Relaxed crystal structures

KH2PO2 (C2/c), relaxed in PBE:
{"group": "C2/c", "cell": {"a": 7.403, "b": 7.589, "c": 7.314, "beta": 115.22}, "sites": [["K", "4e", 0, 0.1462, 0.25], ["H", "8f", 0.1306, 0.4275, 0.8997], ["P", "4e", 0, 0.6915, 0.25], ["O", "8f", 0.1204, 0.2061, 0.661]]}

BPO4 (Pc), relaxed in PBE:
{"group": "Pn", "cell": {"a": 4.539, "b": 4.597, "c": 6.282, "beta": 90.11}, "sites": [["P", "2a", 0, 0.801, 0.125], ["B", "2a", 0.4999, 0.6986, 0.8753], ["O", "2a", 0.3292, 0.7753, 0.0656], ["O", "2a", 0.8164, 0.7263, 0.9255], ["O", "2a", 0.9265, 0.1168, 0.1906], ["O", "2a", 0.9315, 0.6051, 0.3188]]}

LiBePO4 (I-4), relaxed in PBE:
{"group": "I-4", "cell": {"a": 4.413, "c": 7.285}, "sites": [["P", "2a", 0, 0, 0], ["Be", "2c", 0, 0.5, 0.25], ["Li", "2b", 0, 0, 0.5], ["O", "8g", 0.1587, 0.2452, 0.1193]]}
